Relaxed structures: amorphous Ni53Si24P23

A learned potential made each cell by melting and quenching, and DFT then relaxed it at 0 K.

A cell of the glass, with its volume free (Ni51P22Si23), relaxed in r2SCAN:
96
Lattice="10.556 0 0 0 10.556 0 0 0 10.556" pbc="T T T"
P 8.969 10.488 0.205
P 0.914 7.552 0.44
Ni 6.732 0.484 0.478
P 3.464 5.458 0.459
Si 0.517 3.188 0.682
Si 9.809 5.764 0.725
P 2.022 0.357 0.767
Ni 8.731 3.458 0.765
Si 7.01 5.163 1.068
Si 6.567 7.896 1.156
P 3.407 9.264 1.337
Si 4.001 2.902 1.402
Ni 10.529 0.987 1.595
Ni 6.379 2.748 1.682
Ni 2.117 4.312 1.816
Ni 8.022 9.429 1.869
Ni 4.95 5.064 2.061
Ni 8.343 6.838 2.135
Ni 2.894 6.728 2.261
Ni 5.366 9.66 2.256
Ni 2.161 1.885 2.512
Ni 0.31 7.137 2.459
Ni 10.287 4.559 2.594
P 6.858 0.674 2.656
Si 9.159 2.524 2.837
Ni 7.742 4.413 3.018
Si 1.767 8.802 2.965
Ni 4.805 1.578 3.084
Si 9.414 8.553 3.407
P 4.852 6.827 3.523
Ni 8.986 0.332 3.615
Si 1.513 5.636 3.715
Ni 6.742 8.045 3.729
Si 0.757 0.39 3.755
Si 5.697 3.717 3.803
Ni 3.392 3.763 3.824
Si 0.945 3.1 4.059
Ni 7.346 2.155 4.239
P 3.173 1.072 4.349
Si 4.445 9.12 4.336
Si 8.119 6.188 4.358
Ni 2.829 7.549 4.531
Ni 6.048 0.09 4.765
Ni 9.383 3.741 4.888
Ni 10.216 6.97 4.942
Si 3.826 5.6 5.073
Si 7.969 9.533 5.245
Ni 2.342 9.876 5.207
Ni 10.306 9.527 5.397
Ni 10.189 1.49 5.539
Ni 7.136 4.348 5.493
P 2.924 2.717 5.788
Ni 4.826 3.796 5.99
Ni 1.671 5.931 6
P 5.912 1.863 6.137
P 1.399 8.146 6.127
Ni 7.506 7.562 6.223
Ni 0.94 3.505 6.348
P 10.077 5.276 6.343
Si 8.239 2.459 6.432
P 5.91 9.112 6.475
P 6.212 5.818 6.733
Ni 3.769 8.479 6.7
P 8.957 0.231 6.88
Ni 4.058 5.873 7.277
P 2.968 10.529 7.355
Ni 10.313 7.568 7.457
Si 0.282 1.601 7.741
Ni 2.485 2.255 7.903
Ni 4.713 1.227 7.99
Ni 6.553 3.046 8.023
Si 2.079 4.823 7.987
Ni 2.107 7.231 8.14
Si 4.293 3.731 8.261
P 8.358 7.855 8.282
P 5.977 10.101 8.604
Si 9.748 5.652 8.717
P 4.212 7.622 8.691
Ni 9.63 9.838 8.726
Ni 7.736 0.881 8.758
Si 8.742 3.279 8.793
Si 6.704 5.225 8.822
Ni 0.422 3.603 8.919
Ni 1.572 0.232 9.068
P 0.86 8.721 9.149
P 3.407 1.473 9.869
Ni 9.95 1.634 9.86
Ni 7.513 9.038 9.87
Ni 2.753 3.597 10.048
Ni 1.264 5.614 10.013
Ni 7.982 6.529 10.066
P 7.025 2.482 10.182
Ni 5.324 3.996 10.258
Ni 5.087 8.926 10.254
Ni 5.389 6.436 10.361
Ni 3.012 7.551 10.508

A cell of the glass, with its volume free (Ni55P24Si25), relaxed in r2SCAN:
104
Lattice="10.8484 0 0 0 10.8484 0 0 0 10.8484" pbc="T T T"
Ni 5.004 1.6 0.186
Ni 2.907 3.781 0.18
Ni 6.297 4.363 0.155
Ni 7.464 0.755 0.3
P 1.153 2.252 0.277
P 0.149 8.263 0.618
Ni 9.839 2.468 1.044
P 10.018 4.723 1.14
Ni 8.037 5.921 1.125
Ni 4.181 7.291 1.119
P 2.387 5.796 1.211
Ni 4.277 10.066 1.309
Si 6.63 7.94 1.416
P 9.832 0.272 1.461
Si 7.976 3.642 1.588
P 5.776 5.811 1.671
Ni 2.06 8.928 1.695
P 3.904 2.729 1.97
Ni 8.074 9.821 1.983
Si 9.896 6.921 2.078
Si 6.152 0.345 2.224
Ni 6.024 2.737 2.224
Si 2.911 0.75 2.277
Ni 0.769 1.438 2.359
Ni 8.187 1.542 2.571
Ni 10.551 9.263 2.629
Ni 2.785 4.329 2.817
Ni 0.478 5.341 2.876
P 3.898 8.507 2.961
Ni 7.998 7.463 3.106
Ni 2.631 6.742 3.166
Ni 6.015 9.007 3.384
P 1.102 3.275 3.661
Si 6.184 4.716 3.652
Si 1.132 10.614 3.817
Ni 4.279 10.643 3.865
P 8.916 9.159 4.088
Si 6.658 2.067 4.218
Si 0.694 7.223 4.29
P 9.238 1.462 4.437
Ni 4.589 3.288 4.38
Ni 2.322 8.826 4.423
Ni 7.532 10.79 4.461
Si 3.49 5.318 4.75
P 10.156 5.301 4.825
Ni 4.484 7.426 4.826
Ni 0.459 1.648 4.923
Ni 7.971 5.271 4.88
Si 6.725 7.177 4.914
Ni 10.788 9.182 5.239
P 3.419 1.199 5.269
Ni 9.088 7.391 5.495
P 5.693 9.762 5.462
Ni 2.4 3.043 5.575
Si 8.947 3.276 5.695
Ni 5.555 1.106 5.906
Ni 5.523 5.411 5.884
Ni 1.844 10.711 6.041
Ni 6.739 3.332 6.09
Ni 0.234 3.838 6.31
Ni 9.543 0.48 6.419
Ni 3.854 9.066 6.526
P 2.113 5.031 6.581
Ni 0.344 6.389 6.57
Si 1.643 8.443 6.631
Si 4.507 3.198 6.761
P 7.271 8.038 6.941
Ni 7.153 10.251 6.989
P 4.418 7.001 7.053
Si 7.6 5.141 7.248
Si 9.254 9.144 7.171
Si 0.697 1.477 7.294
Si 7.588 1.572 7.33
Ni 3.087 1.439 7.537
Ni 9.604 2.638 7.84
Ni 2.438 6.594 8.047
Ni 8.979 6.854 7.991
Ni 0.309 9.961 7.951
Si 10.029 4.86 8.125
P 4.309 10.433 8.095
Ni 5.867 4.099 8.349
Ni 6.243 6.679 8.314
Ni 5.474 1.449 8.442
Ni 3.093 3.997 8.427
Si 0.446 7.605 8.622
Ni 2.639 9.083 8.711
Ni 8.766 0.071 8.844
Ni 1.569 0.658 9.591
P 3.289 2.054 9.637
Si 4.133 7.148 9.574
Ni 9.637 8.695 9.673
P 4.537 4.947 9.847
Si 1.504 5.206 9.754
Si 8.899 2.138 9.867
P 6.679 2.59 9.891
Ni 10.625 3.798 10.014
Si 7.841 6.997 9.973
P 10.504 10.676 10.13
Ni 5.935 8.289 10.222
Si 5.463 10.451 10.167
Ni 10.084 6.306 10.335
Ni 1.93 7.33 10.477
P 7.727 9.535 10.493
P 2.598 9.883 10.712

A cell of the glass, with its volume free (Ni51P22Si23), relaxed in r2SCAN:
96
Lattice="10.594 0 0 0 10.594 0 0 0 10.594" pbc="T T T"
Ni 6.16 1.008 0.123
P 10.046 5.607 0.119
Ni 4.603 5.79 0.129
Ni 10.436 3.383 0.226
Ni 8.004 8.185 0.417
Ni 6.036 3.663 0.495
Si 6.839 6.044 0.641
Ni 4.04 10.585 1.012
Ni 8.19 10.578 1.049
Ni 1.457 7.702 1.078
Si 6 9.27 1.156
Si 9.996 1.273 1.255
Si 4.898 2.042 1.723
P 3.082 6.367 1.686
Ni 10.215 9.367 1.714
Si 1.85 9.994 1.733
Si 7.68 2.142 1.781
P 1.393 3.29 1.846
Ni 3.662 4.027 1.792
Ni 7.813 4.329 1.975
Si 9.992 7.042 1.992
Ni 2.853 1.684 2.549
Ni 3.505 8.55 2.46
Ni 6.325 0.46 2.649
Ni 5.097 6.33 2.587
Ni 7.667 6.826 2.606
Ni 9.942 3.101 2.681
Si 8.084 9.094 2.783
Si 5.785 4.158 2.897
Ni 1.584 5.298 2.963
Ni 0.593 0.756 3.098
P 9.239 5.292 3.216
Ni 5.898 8.628 3.347
P 4.18 10.489 3.362
Ni 1.184 8.047 3.465
Si 2.909 3.517 4.005
Si 3.244 6.909 4.121
P 7.246 1.479 4.367
Ni 9.749 9.384 4.393
P 6.398 6.717 4.456
P 10.52 2.304 4.639
P 1.303 9.905 4.632
Ni 4.785 5.01 4.767
Ni 2.055 1.592 4.926
Ni 10.386 4.593 4.895
Ni 8.632 6.491 4.978
Ni 3.494 9.012 4.998
Ni 5.742 10.512 4.964
Si 0.5 6.725 5.171
P 9.13 0.725 5.337
Si 6.458 3.44 5.31
Ni 2.302 5.19 5.356
Si 5.639 8.404 5.848
P 8.226 4.636 6.108
P 8.732 8.408 6.093
Si 1.375 3.313 6.346
Ni 4.094 6.837 6.515
Ni 2.053 10.332 6.587
Si 6.636 1.07 6.717
P 3.304 1.51 6.735
Ni 9.671 3.113 6.657
P 3.862 4.616 6.749
Ni 5.117 2.717 7.042
Ni 1.669 6.851 7.115
Ni 4.617 10.365 7.121
Ni 7.09 9.488 7.204
P 3.026 8.567 7.325
Ni 8.829 0.902 7.542
Si 10.225 7.585 7.552
P 0.336 0.302 7.734
Ni 7.382 3.003 7.879
Ni 3.002 3.162 8.124
Si 7.372 5.367 8.134
Ni 0.705 2.392 8.425
P 5.326 6.394 8.367
Ni 1.131 9.017 8.53
Ni 3.255 5.535 8.675
P 9.377 3.203 8.771
P 7.365 8.121 8.85
Si 5.558 10.042 9.15
Ni 4.011 1.2 9.246
P 5.759 2.573 9.239
Ni 8.916 6.726 9.185
Si 1.33 4.39 9.287
Ni 3.5 9.353 9.302
Ni 0.902 6.594 9.407
Si 7.965 10.427 9.381
Ni 10.336 0.142 9.85
Ni 8.193 4.509 10.048
Si 2.978 7.349 10.003
Ni 5.569 7.875 10.029
Ni 8.385 1.939 10.139
P 3.935 3.834 10.063
P 2.108 0.264 10.168
Si 10.272 8.423 10.202
Ni 2.248 2.554 10.559

A cell of the glass, with its volume free (Ni55P24Si25), relaxed in r2SCAN:
104
Lattice="10.8527 0 0 0 10.8527 0 0 0 10.8527" pbc="T T T"
Ni 2.226 1.839 0.041
Ni 7.276 1.857 0.065
Ni 4.438 9.191 0.119
P 2.535 7.807 0.237
Ni 2.004 10.027 0.422
Ni 0.193 7.858 0.479
Si 6.067 10.824 0.584
Si 0.656 3.462 0.663
Ni 4.865 2.053 0.807
Ni 1.235 5.659 0.758
Si 7.811 5.913 0.859
Si 8.966 3.62 1.025
Ni 6.218 7.516 1.12
Ni 3.08 3.869 1.175
P 8.808 0.902 1.43
Ni 6.527 4.054 1.373
P 4.943 5.608 1.398
Ni 10.231 10.066 1.41
P 1.003 0.81 1.67
Si 10.028 5.993 1.802
Ni 8.655 7.927 1.85
Si 3.794 9.185 2.282
Ni 10.347 2.273 2.378
Ni 2.07 7.671 2.425
Si 2.836 5.617 2.475
Ni 6.11 9.784 2.566
P 3.662 2.193 2.656
Ni 7.86 2.431 2.69
Si 5.844 1.242 2.829
Si 10.758 8.296 2.776
P 8.302 10.045 2.816
Ni 1.569 9.959 2.938
Ni 4.5 7.054 3.068
Ni 0.734 5.651 3.336
Si 6.796 7.541 3.398
Ni 9.201 4.468 3.525
Ni 1.82 1.461 3.615
Si 6.654 4.029 3.709
Ni 4.003 0.038 3.76
Ni 2.563 3.804 3.752
P 0.379 3.587 3.899
Ni 9.537 6.922 4.156
Si 4.563 4.899 4.348
Si 9.016 2.274 4.68
Si 3.19 8.288 4.727
Ni 5.355 8.798 4.666
Ni 6.685 1.923 4.848
Ni 4.24 2.468 4.831
P 7.707 5.854 4.795
Ni 2.641 6.151 4.763
Ni 0.918 8.219 4.772
P 8.992 10.662 4.949
P 1.85 10.512 5.008
Ni 0.032 0.989 5.314
P 5.718 10.83 5.271
Si 0.389 5.991 5.534
Si 1.694 2.585 5.648
Si 9.54 8.579 5.588
Ni 7.879 3.831 5.865
Ni 10.454 3.605 5.997
Ni 3.722 10.122 6.112
Si 5.653 3.414 6.431
Si 3.815 5.383 6.531
Ni 6.238 5.635 6.504
P 5.888 7.799 6.517
Ni 7.549 0.207 6.619
Ni 8.222 7.164 6.731
Ni 1.973 7.303 6.887
Ni 5.251 1.268 6.952
Ni 3.254 3.161 7.093
P 0.253 8.755 7.174
P 0.256 0.116 7.298
Si 3.03 0.969 7.397
P 7.263 9.029 7.597
Ni 10.703 5.585 7.689
Si 1.057 3.648 7.766
Si 9.071 3.814 7.839
P 3.392 8.693 7.828
Ni 4.52 6.873 7.994
P 9.083 0.62 8.176
Ni 6.984 2.716 8.224
Ni 2.401 5.302 8.341
Ni 4.898 4.411 8.439
P 8.632 6.004 8.567
Ni 4.307 10.436 8.665
Si 6.503 0.536 8.774
Ni 9.99 7.668 8.919
Ni 1.568 0.342 9.004
Ni 1.512 8.467 9.119
Ni 4.344 1.997 9.16
P 0.526 2.297 9.464
Ni 9.227 2.31 9.487
P 0.885 6.331 9.522
Si 3.132 3.766 9.758
P 5.371 7.59 9.806
Ni 6.697 9.322 9.764
Ni 8.042 4.408 9.945
Si 10.796 9.882 10.008
P 5.945 3.396 10.07
Ni 6.02 5.633 10.315
Ni 8.736 10.803 10.263
Ni 3.602 5.948 10.451
P 8.743 8.613 10.548
P 3.792 0.376 10.598

A cell of the glass, with its volume free (Ni51P22Si23), relaxed in r2SCAN:
96
Lattice="10.5598 0 0 0 10.5598 0 0 0 10.5598" pbc="T T T"
Ni 0.169 4.503 0.034
Ni 1.783 6.481 0.013
Si 5.853 6.596 0.342
Ni 6.489 9.838 0.406
Ni 1.298 10.299 0.422
P 9.614 2.556 0.625
P 2.538 8.458 0.709
Ni 3.76 3.413 0.903
P 9.233 6.043 1.212
Ni 7.713 7.651 1.165
Si 10.057 9.142 1.32
Ni 7.202 5.047 1.409
Ni 4.593 8.309 1.434
P 5.942 3.159 1.472
Si 3.8 5.842 1.54
Si 4.711 0.006 1.773
P 8.19 10.278 1.933
Ni 2.702 1.196 2.013
Si 0.784 5.401 2.089
P 0.6 0.77 2.23
Ni 0.602 3.077 2.173
Ni 6.506 1.149 2.373
Ni 2.185 7.137 2.468
Ni 9.069 1.659 2.577
Ni 5.833 6.674 2.816
Ni 10.204 7.398 2.842
Ni 6.554 9.144 2.888
Si 2.817 3.185 3.106
Ni 4.816 4.388 3.063
Ni 7.335 3.314 3.212
Ni 3.141 9.487 3.185
Si 8.029 7.372 3.441
Ni 10.01 10.161 3.596
P 9.57 3.407 3.841
Si 1.099 8.783 3.891
P 7.117 5.288 3.954
Si 3.653 6.151 4.008
P 3.216 0.891 4.119
Si 4.748 8.265 4.108
Ni 1.037 4.254 4.273
Ni 5.234 0.104 4.489
Ni 9.379 5.636 4.543
Si 1.049 6.466 4.528
Ni 7.895 0.181 4.595
P 6.506 1.857 4.596
Si 6.948 8.772 5.133
Si 4.056 4.001 5.242
Ni 9.253 8.19 5.221
Ni 1.47 0.061 5.283
Ni 2.418 2.47 5.316
Si 9.893 1.113 5.376
Ni 2.759 7.985 5.406
Ni 6.277 3.913 5.466
Ni 9.972 3.359 5.963
Ni 2.617 5.558 5.95
P 0.767 8.808 6.315
Ni 5.097 8.272 6.378
Ni 4.596 2.023 6.469
P 8.836 6.306 6.56
Ni 6.914 1.223 6.792
P 7.991 3.236 6.811
P 1.468 3.734 6.768
Ni 0.296 5.685 6.774
Si 8.41 9.994 6.846
P 5.035 10.397 6.778
Si 2.399 1.081 7.075
Si 6.784 5.426 7.171
Ni 7.368 7.769 7.154
Ni 0 0.152 7.383
P 3.667 6.858 7.384
Ni 4.68 4.594 7.531
Ni 9.764 8.164 7.72
Ni 1.67 7.571 7.92
Si 10.406 2.389 7.983
Ni 9.159 4.495 8.331
P 5.448 2.61 8.372
Ni 2.215 5.093 8.388
Ni 6.424 9.75 8.381
Ni 4.035 0.506 8.617
Ni 5.52 6.797 8.636
Ni 7.601 2.533 8.853
P 0.2 6.116 8.964
Ni 1.595 1.305 9.104
Si 2.453 9.372 9.091
Si 7.511 7.983 9.427
Si 10.398 9.585 9.411
P 7.589 0.515 9.602
Ni 9.664 1.097 9.602
Si 4.762 8.749 9.737
Si 3.89 5.187 9.817
P 2.016 3.458 9.926
Ni 5.953 4.214 9.903
Ni 9.658 7.557 10.176
P 8.318 4.068 10.336
Ni 5.569 1.667 10.406
P 3.3 1.393 10.53

A cell of the glass, with its volume free (Ni55P24Si25), relaxed in r2SCAN:
104
Lattice="10.8483 0 0 0 10.8483 0 0 0 10.8483" pbc="T T T"
Si 0.678 1.175 0.034
P 9.065 10.643 0.217
P 2.633 2.269 0.33
P 1.097 7.518 0.307
Ni 7.46 3.611 0.378
Ni 6.265 6.578 0.369
Si 5.11 3.629 0.485
Ni 9.479 1.924 0.588
Ni 6.093 8.966 0.986
Ni 3.654 9.582 1.078
Si 9.824 6.949 1.232
Ni 6.069 1.696 1.312
P 3.99 0.888 1.365
Ni 2.958 4.119 1.367
Ni 9.618 4.427 1.635
Ni 2.899 7.163 1.583
Ni 10.485 0.023 1.928
Ni 1.33 9.02 1.942
Ni 8.413 9.246 1.856
Si 7.531 5.606 1.999
P 0.92 4.22 2.162
Si 4.73 5.83 2.152
Si 8.102 2.642 2.301
P 6.609 10.639 2.271
Ni 6.061 3.861 2.624
Ni 10.551 2.465 2.94
Si 4.913 9.186 2.997
Si 10.24 8.839 3.073
Ni 6.368 7.269 3.211
Ni 3.128 10.805 3.211
Ni 2.576 5.428 3.301
Ni 8.868 6.951 3.335
P 1.129 0.817 3.376
Si 8.996 0.692 3.5
Ni 0.147 5.758 3.479
Si 4.016 3.767 3.733
Si 1.718 7.516 3.665
Ni 6.798 1.487 3.867
Ni 8.42 4.347 3.856
Ni 3.979 7.322 3.933
Ni 7.536 9.944 4.211
Ni 1.075 9.742 4.433
P 3.299 1.733 4.542
P 6.481 3.56 4.748
Si 1.541 4.413 4.905
P 3.289 9.289 4.932
P 9.722 2.603 4.987
Ni 10.649 7.732 4.994
Si 7.701 7.878 5.116
Ni 1.036 2.197 5.182
P 9.582 5.779 5.192
Ni 5.509 8.786 5.29
Si 5.466 6.467 5.361
Si 9.53 9.679 5.635
P 6.301 0.132 5.734
Ni 8.415 0.914 5.745
Ni 3.578 5.117 5.712
Ni 5.174 2.067 5.765
Ni 8.144 3.409 6.226
Ni 10.716 4.174 6.326
Si 0.69 0.159 6.357
Ni 5.948 4.669 6.63
Ni 4.414 10.529 6.644
Ni 2.869 1.638 6.733
P 1.604 5.615 6.945
Ni 9.26 7.541 6.942
Si 8.074 5.543 6.957
P 0.8 7.693 6.954
Ni 2.264 9.451 6.967
P 4.125 3.472 7.196
Ni 6.689 7.302 7.162
P 0.938 2.472 7.486
Si 4.813 8.553 7.602
Ni 9.631 10.813 7.636
P 8.429 1.907 7.838
Ni 7.025 0.209 7.87
Ni 3.275 5.291 8.267
Si 8.184 9.018 8.257
P 3.37 0.33 8.461
Ni 0.674 4.386 8.625
P 9.703 5.635 8.617
Ni 7.891 4.063 8.734
Ni 1.149 0.129 8.757
P 3.222 7.418 8.787
Ni 2.721 2.783 8.9
Ni 5.3 3.842 9.038
Ni 10.341 2.069 9.051
Si 6.282 5.894 9.052
Ni 1.258 8.391 9.088
Ni 6.255 8.579 9.321
P 10.201 9.722 9.39
Si 6.719 2.103 9.523
Ni 9.803 7.596 9.554
Si 4.828 10.18 10.044
Ni 4.568 1.603 10.096
P 2.253 4.639 10.134
P 9.622 3.764 10.285
Ni 6.954 0.04 10.425
Ni 4.165 5.581 10.578
Ni 8.506 5.765 10.586
Si 1.816 9.903 10.72
Ni 0.276 5.417 10.823
Si 4.369 7.809 10.751
Si 7.946 8.053 10.769
